Relaxed structures from a DFT study of these cases:
- an O vacancy with added F near the interface of amorphous Al2O3 on amorphous In3GaZn2O8
- an O vacancy near the interface of amorphous Al2O3 on amorphous In3GaZn2O8

They can include metastable forms and reference structures, such as a clean host or a free molecule. Learned potentials proposed many of the starting structures, and made any amorphous part.

A periodic cell (Al52Ga10In30O157Zn20), relaxed in r2SCAN:
269
Lattice="11 0 0 0 11 0 0 0 26.1985" pbc="T T T"
O 7.376 9.624 0.188
In 8.206 3.546 0.304
O 5.522 7.135 0.37
In 2.537 3.818 0.599
Zn 3.452 0.4 0.811
O 1.219 7.675 0.855
In 9.299 8.939 0.895
O 10.777 10.632 0.918
O 9.422 5.057 1.034
Ga 5.739 5.303 0.98
O 5.992 3.237 1.074
In 3.488 7.471 1.077
Zn 7.173 0.195 1.235
O 3.877 5.253 1.396
O 9.104 2.247 1.682
In 0.105 6.126 1.681
Zn 1.178 9.488 1.696
O 3.138 9.651 1.658
Zn 10.891 2.885 1.767
O 3.28 2.138 1.885
O 1.123 4.281 2.282
O 5.665 0.159 2.488
O 0.794 1.27 2.539
O 9.437 7.437 2.497
O 8.592 10.476 2.546
O 6.548 5.715 2.668
Zn 8.47 5.683 2.69
In 5.304 2.212 2.754
Ga 10.282 0.202 2.985
O 3.907 7.331 3.121
Zn 4.109 5.26 3.404
Ga 2.299 1.688 3.474
O 0.195 9.564 3.519
In 4.244 9.582 3.504
Zn 8.836 2.724 3.575
O 0.61 6.678 3.733
O 7.098 2.009 3.897
O 9.493 4.503 4.012
O 4.696 3.602 4.178
Ga 10.154 7.881 4.184
O 6.095 8.955 4.165
O 3.386 0.426 4.289
In 7.257 10.707 4.251
O 9.881 1.314 4.447
In 0.697 4.564 4.396
Zn 2.366 7.241 4.383
In 6.445 6.949 4.566
O 1.77 2.727 4.916
O 2.699 5.403 4.875
O 8.539 7.178 5.085
O 2.958 8.853 5.231
Zn 1.156 9.671 5.242
In 6.303 2.904 5.614
O 6.852 5.033 5.651
O 8.681 10.131 5.751
O 10.851 8.25 5.932
Zn 4.242 0.546 6.031
O 6.251 0.532 5.964
In 8.959 5.03 6.07
In 3.172 3.986 6.233
O 5.191 7.003 6.285
In 9.256 1.029 6.424
O 0.11 4.938 6.35
Zn 1.24 1.649 6.519
O 4.499 2.427 6.593
O 8.15 2.96 6.683
O 1.157 10.728 6.83
In 8.853 8.424 6.953
Zn 0.389 6.677 7.053
In 3.913 8.331 7.132
Zn 5.893 5.535 7.312
O 10.636 2.107 7.428
O 4.292 10.37 7.629
O 2.151 2.888 7.748
O 9.373 6.463 7.686
O 1.82 7.81 7.857
In 6.449 10.797 7.973
O 4.207 4.764 8.077
O 7.157 8.787 8.132
Ga 0.948 9.508 8.165
O 8.396 0.596 8.345
In 4.028 2.572 8.697
In 7.828 2.775 8.8
O 10.199 9.187 8.807
O 5.98 1.745 8.868
O 6.862 4.831 8.889
In 0.403 3.063 9.075
Zn 8.644 5.621 9.273
O 4.368 8.102 9.281
O 9.465 3.866 9.684
Zn 2.338 7.528 9.803
O 1.807 9.71 9.806
In 3.939 10.162 9.873
O 3.252 1.137 10.022
In 9.296 0.057 10.127
In 4.893 5.196 10.054
In 6.582 8.263 10.074
O 10.845 1.382 10.346
Ga 10.209 8.06 10.347
O 6.045 10.329 10.25
O 1.872 3.735 10.381
O 8.549 7.218 10.439
O 0.594 6.926 10.615
Zn 1.474 0.461 10.664
O 4.682 3.246 10.709
Zn 6.004 1.589 10.891
O 7.991 1.643 10.852
O 3.249 6.295 11.041
O 6.058 6.484 11.176
Ga 3.041 2.716 11.541
O 9.901 9.527 11.523
In 9.292 2.915 11.807
In 1.481 5.296 11.823
O 3.724 9.524 12.017
Zn 7.936 6.327 12.129
O 2.102 1.28 12.322
In 4.498 7.471 12.286
O 10.882 3.999 12.388
O 7.974 4.473 12.561
O 6.277 8.603 12.584
O 5.305 1.255 12.676
Zn 5.521 10.371 12.745
O 2.928 4.044 12.84
O 10.044 1.402 13.313
Ga 9.945 8.949 13.292
O 8.714 7.551 13.479
Ga 0.863 1.423 13.624
In 2.472 9.446 13.66
O 0.643 8.358 13.752
O 0.951 5.641 14.009
O 3.435 7.488 14.011
Al 10.986 4.205 14.113
Ga 5.883 2.059 14.197
O 5.699 3.904 14.246
Al 7.567 4.183 14.255
Zn 3.863 4.499 14.345
O 7.697 2.386 14.482
In 7.131 8.481 14.533
O 6.347 10.416 14.636
O 1.352 10.94 14.605
O 0.949 2.877 14.752
O 9.431 9.908 14.811
O 9.461 4.489 14.95
Al 0.78 7.054 14.956
In 9.153 1.063 15.213
O 7.303 5.661 15.341
O 3.07 9.335 15.731
O 5.24 1.537 15.92
O 4.06 5.716 15.926
Al 8.996 5.916 15.928
O 10.228 7.209 15.854
Al 3.661 7.59 15.855
O 5.634 7.624 15.917
O 1.94 6.835 16.247
Al 6.154 0.029 16.255
O 3.003 3.482 16.343
Al 9.777 8.92 16.282
Al 1.838 10.492 16.298
Al 5.794 5.787 16.372
Al 1.227 2.618 16.506
O 8.089 8.428 16.58
O 10.396 2.049 16.707
Al 2.403 5.151 16.744
O 7.829 0.364 16.783
O 2.032 1.116 16.926
O 0.291 9.67 16.94
Al 4.537 2.807 16.984
O 0.657 4.274 17.131
O 5.746 4.12 17.239
O 5.515 9.804 17.345
Al 6.552 8.244 17.449
Al 9.787 3.526 17.484
O 8.902 5.101 17.501
O 8.058 2.829 17.865
O 6.647 6.351 17.949
O 3.893 7.714 17.894
Al 7.289 4.407 18.108
O 2.587 10.204 18.203
Al 4.118 9.395 18.339
Al 7.912 1.167 18.356
O 4.192 1.958 18.482
O 2.571 5.27 18.519
Al 0.843 9.571 18.671
Al 2.513 1.09 18.757
O 1.419 2.545 18.898
Al 2.745 6.941 18.968
Al 1.093 4.335 19.113
O 6.464 0.567 19.184
O 1.326 7.936 19.162
O 6.874 8.52 19.199
O 10.168 3.461 19.301
O 10.157 9.048 19.285
O 9.337 0.838 19.367
O 0.794 0.18 19.539
O 0.004 5.706 19.503
Al 10.878 1.813 19.601
Al 7.199 6.805 19.653
O 7.538 4.666 19.883
Al 10.642 7.402 19.909
Al 5.045 1.451 19.988
Al 9.419 5.018 20.084
O 8.895 6.788 20.103
O 4.584 9.479 20.054
Al 6.366 9.936 20.258
Al 9.482 10.315 20.285
O 3.307 0.857 20.477
O 3.227 6.82 20.71
O 5.868 6.254 20.756
O 5.925 2.757 20.963
O 1.752 4.254 20.977
O 7.951 10.267 21.06
O 0.384 1.819 21.347
Al 6.16 4.533 21.259
O 2.101 9.646 21.297
Al 0.993 0.06 21.405
O 5.552 0.304 21.448
Al 3.801 10.373 21.494
O 0.272 7.362 21.601
Al 2.912 5.355 21.684
O 10.432 10.29 21.735
Al 5.085 7.461 21.77
Al 2.037 7.917 21.802
O 9.751 4.779 21.854
O 6.317 8.686 21.905
Al 1.275 3.032 22.184
O 4.327 4.458 22.212
Al 6.457 1.616 22.304
O 3.73 8.403 22.54
Al 0.176 5.809 22.627
Al 7.606 9.572 22.631
O 8.155 2.126 22.784
O 7.171 4.75 22.771
O 2.002 6.317 22.887
Al 8.708 3.84 22.953
O 2.63 2.334 23.13
O 1.125 0.069 23.223
O 0.639 4.119 23.388
O 3.894 10.896 23.355
Al 4.077 3.271 23.514
O 5.262 6.644 23.471
O 9.012 9.096 23.52
Al 10.633 10.049 23.524
O 6.99 0.004 23.625
O 5.542 2.3 23.685
Al 2.492 0.74 23.979
Al 6.69 5.826 24.122
Al 4.194 7.881 24.154
Al 8.332 1.118 24.299
O 10.502 6.293 24.263
Al 5.319 10.798 24.412
O 0.294 8.628 24.459
O 9.948 0.473 24.631
O 9.273 3.79 24.618
Al 9.488 7.763 24.615
O 7.672 7.204 24.707
O 5.322 9.078 24.782
Al 10.964 4.264 25.017
Al 1.166 7.178 25.204
O 2.925 7.51 25.22
O 3.994 3.432 25.279
O 6.578 4.756 25.515
O 2.002 0.614 25.647
O 7.396 1.766 25.638
Al 5.605 2.489 25.606
Al 6.583 8.252 25.743
O 4.962 0.791 25.816
Al 0.246 0.879 25.912
O 1.154 5.336 25.885
O 0.421 2.724 25.993

A periodic cell (Al52Ga10In30O157Zn20), relaxed in r2SCAN:
269
Lattice="11 0 0 0 11 0 0 0 26.1985" pbc="T T T"
In 8.189 3.604 0.342
O 7.413 9.615 0.256
O 9.81 4.903 0.45
O 5.565 7.162 0.407
In 2.516 3.844 0.503
Zn 3.497 0.418 0.819
In 9.354 8.998 0.836
O 1.328 7.708 0.888
O 10.835 10.669 0.901
Ga 5.748 5.321 0.977
O 6.003 3.274 1.069
In 3.57 7.517 1.134
Zn 7.212 0.276 1.156
O 3.874 5.275 1.369
In 0.12 6.133 1.579
O 9.119 2.347 1.704
Zn 10.929 2.912 1.718
Zn 1.216 9.518 1.692
O 3.18 9.676 1.706
O 3.293 2.165 1.871
O 1.148 4.33 2.242
O 9.496 7.363 2.38
O 5.719 0.179 2.479
O 8.625 10.533 2.526
O 0.801 1.303 2.557
In 5.315 2.222 2.734
O 6.579 5.705 2.656
Ga 10.304 0.231 2.995
Zn 8.424 5.882 3.062
O 4.031 7.309 3.189
Zn 4.043 5.202 3.366
Ga 2.32 1.742 3.464
O 0.189 9.57 3.502
In 4.259 9.657 3.539
Zn 8.854 2.729 3.594
O 0.651 6.71 3.677
O 7.105 2.046 3.894
O 9.512 4.518 3.984
Ga 10.194 7.895 4.103
O 4.684 3.591 4.161
O 6.076 9.014 4.249
In 7.264 10.755 4.215
O 3.408 0.489 4.296
In 0.71 4.608 4.356
Zn 2.406 7.256 4.362
O 9.899 1.329 4.47
In 6.268 6.973 4.544
O 1.76 2.766 4.908
O 2.697 5.415 4.873
O 8.504 7.151 4.892
O 2.929 8.89 5.213
Zn 1.119 9.675 5.252
In 6.282 2.93 5.603
O 6.836 5.068 5.639
O 8.667 10.143 5.723
O 10.799 8.239 5.885
Zn 4.248 0.594 6.041
O 6.258 0.576 5.96
In 8.951 4.985 6.08
In 3.128 4.014 6.266
O 0.107 4.961 6.316
O 5.099 6.981 6.292
In 9.249 1.025 6.435
Zn 1.197 1.678 6.49
O 4.489 2.472 6.6
O 8.129 2.976 6.677
O 1.068 10.75 6.826
In 8.812 8.415 6.873
Zn 0.365 6.698 7.024
In 3.873 8.364 7.126
Zn 5.866 5.536 7.311
O 10.602 2.175 7.402
O 9.313 6.467 7.624
O 4.273 10.396 7.62
O 2.132 2.869 7.753
O 1.78 7.836 7.836
In 6.439 10.8 7.956
O 4.174 4.773 8.093
O 7.117 8.767 8.054
Ga 0.912 9.532 8.174
O 8.385 0.599 8.344
In 4.015 2.572 8.703
In 7.81 2.777 8.799
O 10.167 9.186 8.797
O 5.966 1.74 8.877
O 6.839 4.834 8.878
In 0.387 3.057 9.084
Zn 8.626 5.625 9.248
O 4.338 8.111 9.258
O 9.444 3.875 9.675
Zn 2.315 7.543 9.792
O 1.799 9.713 9.8
In 3.94 10.164 9.884
O 3.252 1.133 10.027
In 6.56 8.237 10.004
In 9.273 0.052 10.136
In 4.862 5.198 10.062
O 6.061 10.294 10.215
O 10.838 1.363 10.317
Ga 10.189 8.063 10.336
O 1.867 3.738 10.376
O 8.528 7.219 10.41
O 0.571 6.922 10.588
Zn 1.47 0.46 10.664
O 4.671 3.247 10.715
Zn 5.99 1.603 10.901
O 7.978 1.647 10.85
O 3.23 6.315 11.036
O 6.04 6.499 11.152
Ga 3.026 2.726 11.549
O 9.891 9.521 11.522
In 9.264 2.921 11.816
In 1.47 5.306 11.815
O 3.72 9.526 12.021
Zn 7.915 6.343 12.118
O 2.092 1.282 12.318
In 4.49 7.472 12.295
O 10.875 3.986 12.367
O 7.954 4.485 12.554
O 6.262 8.584 12.62
O 5.314 1.236 12.682
O 2.931 4.065 12.833
Zn 5.526 10.354 12.775
O 10.035 1.387 13.301
Ga 9.943 8.942 13.293
O 8.712 7.547 13.469
Ga 0.85 1.411 13.618
In 2.477 9.446 13.679
O 0.645 8.365 13.757
O 0.925 5.653 13.972
O 3.427 7.485 14.021
Al 10.979 4.205 14.09
Ga 5.887 2.042 14.208
O 5.694 3.887 14.246
Al 7.558 4.182 14.251
Zn 3.853 4.469 14.366
O 7.702 2.382 14.467
In 7.132 8.464 14.55
O 1.37 10.954 14.623
O 0.962 2.886 14.717
O 6.362 10.413 14.654
O 9.438 9.897 14.815
O 9.46 4.486 14.933
Al 0.781 7.048 14.952
In 9.142 1.045 15.208
O 7.303 5.652 15.344
O 3.062 9.322 15.749
O 5.248 1.52 15.93
O 4.063 5.704 15.938
Al 9.001 5.9 15.931
O 10.228 7.199 15.852
Al 3.656 7.574 15.87
O 5.633 7.613 15.929
O 1.936 6.803 16.241
Al 6.163 0.014 16.278
O 3.019 3.465 16.323
Al 9.783 8.912 16.291
Al 1.841 10.49 16.324
Al 5.795 5.776 16.381
Al 1.232 2.605 16.462
O 8.093 8.415 16.584
O 10.403 2.039 16.659
O 7.842 0.343 16.794
Al 2.411 5.13 16.764
O 2.017 1.119 16.959
Al 4.542 2.787 16.996
O 0.294 9.663 16.956
O 0.684 4.234 17.136
O 5.752 4.102 17.236
O 5.515 9.784 17.357
Al 9.8 3.491 17.48
O 8.913 5.07 17.499
Al 6.559 8.228 17.46
O 8.068 2.802 17.859
O 6.656 6.335 17.947
O 3.885 7.691 17.908
Al 7.294 4.376 18.103
O 2.594 10.197 18.214
Al 7.928 1.144 18.372
Al 4.12 9.371 18.356
O 4.197 1.944 18.495
O 2.587 5.245 18.54
Al 0.852 9.56 18.692
Al 2.518 1.083 18.79
O 1.448 2.537 18.992
Al 2.751 6.916 19.002
Al 1.108 4.315 19.14
O 6.473 0.549 19.183
O 1.335 7.918 19.16
O 6.891 8.499 19.206
O 10.179 3.431 19.285
O 10.17 9.033 19.305
O 9.36 0.826 19.377
O 0.009 5.689 19.451
O 0.803 0.166 19.572
Al 10.896 1.803 19.656
Al 7.209 6.78 19.652
O 7.533 4.643 19.873
Al 10.654 7.375 19.902
Al 5.054 1.43 20.003
Al 9.428 4.994 20.028
O 8.907 6.759 20.084
O 4.602 9.421 20.069
Al 6.388 9.912 20.275
Al 9.504 10.305 20.305
O 3.323 0.816 20.489
O 5.87 6.24 20.752
O 3.205 6.8 20.753
O 5.906 2.736 20.984
O 1.705 4.293 21.067
O 7.971 10.269 21.065
Al 6.158 4.511 21.262
O 2.106 9.617 21.299
Al 1.011 0.035 21.438
O 5.56 0.267 21.435
O 0.394 1.795 21.409
Al 3.823 10.329 21.509
O 0.285 7.303 21.589
O 9.789 4.7 21.764
Al 2.897 5.367 21.773
Al 5.12 7.476 21.754
Al 2.03 7.902 21.83
O 10.447 10.269 21.765
O 6.369 8.684 21.924
O 4.327 4.459 22.238
Al 6.495 1.551 22.316
Al 1.234 3.041 22.265
O 3.772 8.433 22.523
O 8.175 2.136 22.631
Al 0.145 5.751 22.621
Al 7.625 9.635 22.669
O 7.199 4.769 22.762
Al 8.726 3.832 22.861
O 1.992 6.357 22.982
O 2.626 2.32 23.155
O 1.169 10.977 23.262
O 3.941 10.897 23.372
Al 4.095 3.242 23.506
O 0.586 4.115 23.466
O 5.284 6.665 23.468
O 7.023 0.09 23.594
O 9.023 9.095 23.558
Al 10.63 10.025 23.555
O 5.573 2.292 23.69
Al 2.527 0.712 23.981
Al 6.716 5.849 24.108
O 10.163 6.085 24.106
Al 4.287 7.966 24.134
Al 8.557 1.498 24.308
O 0.285 8.461 24.422
Al 5.399 10.855 24.405
O 9.241 3.374 24.519
Al 9.483 7.669 24.546
O 10.023 0.519 24.633
O 7.671 7.219 24.737
O 5.431 9.128 24.767
Al 10.793 4.399 25.101
Al 1.366 7.243 25.239
O 4.034 3.445 25.267
O 3.058 7.68 25.261
O 6.628 4.789 25.516
Al 5.634 2.497 25.601
O 2.064 0.593 25.655
O 7.425 1.778 25.674
O 5.011 0.803 25.84
O 1.215 5.472 25.761
Al 6.624 8.272 25.769
Al 0.325 0.922 25.9
O 0.544 2.759 25.998

A periodic cell (Al52Ga10In30O157Zn20, charge +2), relaxed in r2SCAN:
269
Lattice="11 0 0 0 11 0 0 0 26.1985" pbc="T T T"
In 8.328 3.538 0.17
O 0.3 7.674 0.395
O 0.021 10.513 0.5
O 5.756 6.956 0.594
Zn 3.632 0.336 0.743
In 2.569 3.71 0.653
O 9.165 5.201 0.967
Ga 5.763 5.065 1.064
In 3.725 7.399 1.088
O 5.96 3.095 1.152
In 9.726 9.016 1.207
Zn 7.689 0.792 1.41
O 3.881 5.17 1.431
In 0.053 5.894 1.49
Zn 10.99 2.235 1.642
O 9.048 2.245 1.668
O 3.228 9.6 1.672
Zn 1.359 10.079 1.803
O 3.275 2.007 1.913
O 0.952 3.909 2.192
O 6.053 0.126 2.321
O 9.35 7.43 2.503
O 8.826 10.516 2.527
O 0.862 0.816 2.747
Zn 8.373 5.698 2.688
In 5.304 2.03 2.816
O 6.454 5.535 2.818
O 3.935 7.267 3.118
Zn 4.228 5.155 3.437
Ga 2.381 1.563 3.524
O 0.648 6.506 3.495
O 0.231 9.378 3.513
Zn 8.857 2.795 3.553
In 4.24 9.427 3.561
Ga 10.23 10.974 3.717
O 7.179 1.964 3.927
O 9.47 4.555 3.978
Ga 10.209 7.659 4.128
O 3.714 0.42 4.204
O 4.718 3.463 4.204
O 6.121 8.902 4.183
In 7.235 10.663 4.182
In 0.69 4.402 4.291
Zn 2.353 7.092 4.316
O 10.026 1.572 4.571
In 6.468 6.89 4.626
O 2.7 5.262 4.778
O 1.816 2.598 4.918
O 8.557 7.147 5.091
O 2.949 8.727 5.179
Zn 1.172 9.471 5.305
O 9.023 10.213 5.399
In 6.335 2.902 5.615
O 6.885 5.008 5.691
O 10.907 8.051 5.848
Zn 4.376 0.516 6.048
O 6.429 0.478 5.997
In 9 4.997 6.08
In 3.168 3.916 6.23
O 0.156 4.875 6.245
O 5.104 6.886 6.228
In 9.185 1.095 6.465
Zn 1.217 1.591 6.556
O 4.552 2.38 6.616
O 8.145 2.978 6.74
O 1.164 10.65 6.787
In 8.972 8.413 6.871
Zn 0.443 6.555 7.1
In 3.913 8.266 7.114
Zn 5.878 5.488 7.327
O 10.639 2.06 7.485
O 4.328 10.302 7.573
O 2.156 2.837 7.748
O 9.447 6.412 7.674
O 1.832 7.772 7.835
O 7.202 8.729 7.907
In 6.466 10.759 8.021
O 4.192 4.722 8.075
Ga 0.979 9.487 8.183
O 8.411 0.534 8.351
In 4.026 2.545 8.714
O 10.22 9.132 8.724
In 7.796 2.791 8.85
O 5.982 1.715 8.915
O 6.856 4.849 8.91
In 0.405 3.024 9.124
O 4.411 8.035 9.207
Zn 8.681 5.598 9.269
O 9.461 3.845 9.703
Zn 2.309 7.526 9.803
O 1.851 9.655 9.803
In 6.596 8.143 9.858
In 3.996 10.102 9.873
O 3.306 1.06 9.99
In 4.839 5.22 10.062
O 6.127 10.182 10.148
In 9.285 0.096 10.181
O 10.904 1.319 10.34
Ga 10.185 8.063 10.309
O 1.877 3.767 10.377
O 8.529 7.219 10.384
O 0.555 6.912 10.57
Zn 1.548 0.438 10.66
O 4.651 3.262 10.721
Zn 5.974 1.657 10.928
O 7.973 1.678 10.857
O 3.229 6.342 11.048
O 6.033 6.525 11.143
O 9.887 9.525 11.485
Ga 3.018 2.795 11.582
In 1.445 5.345 11.824
In 9.215 2.979 11.864
O 3.74 9.554 12.003
Zn 7.882 6.422 12.135
O 2.114 1.334 12.308
In 4.504 7.501 12.306
O 10.859 4.021 12.372
O 7.924 4.552 12.556
O 5.32 1.25 12.681
O 6.25 8.593 12.691
O 2.911 4.131 12.848
Zn 5.523 10.367 12.816
O 10.01 1.417 13.277
Ga 9.928 8.994 13.281
O 8.712 7.596 13.478
Ga 0.829 1.475 13.576
O 0.632 8.429 13.735
In 2.47 9.502 13.655
O 0.899 5.711 13.979
O 3.407 7.561 14.016
Al 10.943 4.272 14.094
Ga 5.886 2.092 14.191
O 5.673 3.936 14.241
Al 7.528 4.257 14.256
O 7.698 2.45 14.445
Zn 3.845 4.55 14.369
O 1.346 0.014 14.577
In 7.139 8.524 14.583
O 0.901 2.93 14.709
O 6.349 10.474 14.675
O 9.407 9.955 14.805
O 9.422 4.559 14.931
Al 0.752 7.122 14.938
In 9.127 1.108 15.2
O 7.269 5.747 15.336
O 3.044 9.413 15.746
O 10.203 7.282 15.848
O 5.23 1.6 15.909
O 4.042 5.795 15.928
Al 8.975 5.984 15.917
Al 3.63 7.663 15.861
O 5.604 7.715 15.957
O 1.909 6.898 16.227
Al 6.131 0.092 16.283
O 2.979 3.556 16.288
Al 9.76 8.99 16.293
Al 1.805 10.575 16.274
Al 1.185 2.687 16.45
Al 5.769 5.885 16.387
O 8.072 8.511 16.622
O 10.357 2.114 16.693
Al 2.38 5.223 16.73
O 7.811 0.435 16.795
O 1.977 1.197 16.928
Al 4.526 2.899 16.931
O 0.268 9.769 16.938
O 0.633 4.316 17.121
O 5.73 4.205 17.221
O 5.481 9.888 17.407
Al 9.764 3.592 17.485
O 8.88 5.167 17.49
Al 6.528 8.316 17.483
O 8.028 2.905 17.895
O 3.845 7.78 17.913
O 6.626 6.437 17.964
Al 7.264 4.492 18.098
O 2.575 10.308 18.237
Al 7.911 1.238 18.359
O 4.181 2.042 18.42
Al 4.069 9.446 18.353
O 2.535 5.343 18.496
Al 2.505 1.185 18.728
Al 0.813 9.668 18.669
O 1.421 2.626 18.966
Al 2.681 7.007 18.983
Al 1.079 4.421 19.11
O 1.296 8.043 19.148
O 6.463 0.614 19.197
O 6.809 8.586 19.247
O 10.145 3.533 19.305
O 10.131 9.128 19.276
O 9.315 0.917 19.407
O 10.975 5.787 19.466
O 0.778 0.249 19.602
Al 10.867 1.894 19.614
Al 7.185 6.859 19.687
Al 5.046 1.56 19.904
O 7.485 4.798 19.87
Al 10.652 7.484 19.907
Al 9.397 5.112 20.061
O 8.888 6.88 20.115
O 4.521 9.413 20.17
Al 6.378 10.028 20.292
Al 9.478 10.379 20.286
O 3.359 0.938 20.416
O 3.293 6.884 20.652
O 5.834 6.411 20.814
O 5.868 2.869 20.864
O 1.732 4.443 20.995
O 7.965 10.237 21.096
Al 6.045 4.657 21.198
Al 4.787 7.818 21.291
O 5.564 0.402 21.44
O 0.378 1.929 21.373
Al 0.954 0.215 21.482
Al 3.812 10.565 21.508
O 0.265 7.405 21.596
O 2.119 9.867 21.561
Al 2.891 5.56 21.745
O 10.45 10.362 21.738
O 9.707 4.832 21.841
O 6.167 8.755 21.959
Al 1.355 3.133 22.121
Al 6.387 1.8 22.221
O 4.277 4.529 22.166
Al 1.775 8.217 22.347
Al 0.123 5.849 22.607
Al 7.591 9.454 22.616
O 7.075 4.618 22.692
O 3.661 8.263 22.676
O 8.104 2.082 22.76
Al 8.673 3.823 22.876
O 2.702 2.369 23.042
O 1.918 6.387 23.038
O 0.66 4.15 23.344
O 9.062 8.842 23.374
Al 10.567 9.932 23.433
O 3.956 10.856 23.362
O 0.992 0.354 23.476
Al 4.077 3.381 23.524
O 5.549 2.391 23.66
O 7.017 10.785 23.733
O 0.853 8.728 23.889
Al 2.618 0.813 23.962
Al 6.446 5.481 24.096
O 4.914 6.194 24.07
Al 8.259 0.999 24.223
O 10.483 6.492 24.23
Al 4.144 7.693 24.25
O 7.483 6.834 24.416
Al 5.359 10.603 24.435
O 9.784 0.221 24.51
O 9.319 3.842 24.516
Al 9.083 7.523 24.539
Al 0.053 3.99 24.955
Al 1.068 7.252 25.007
O 5.395 8.883 24.951
O 3.96 3.338 25.305
Al 0.39 0.674 25.383
O 2.834 7.557 25.44
O 6.536 4.421 25.506
O 2.217 0.691 25.643
O 7.492 1.711 25.642
Al 5.651 2.484 25.59
O 5.087 0.729 25.747
Al 6.707 7.876 25.682
O 0.262 2.436 25.836
O 1.108 5.096 25.908
O 8.357 8.468 25.963
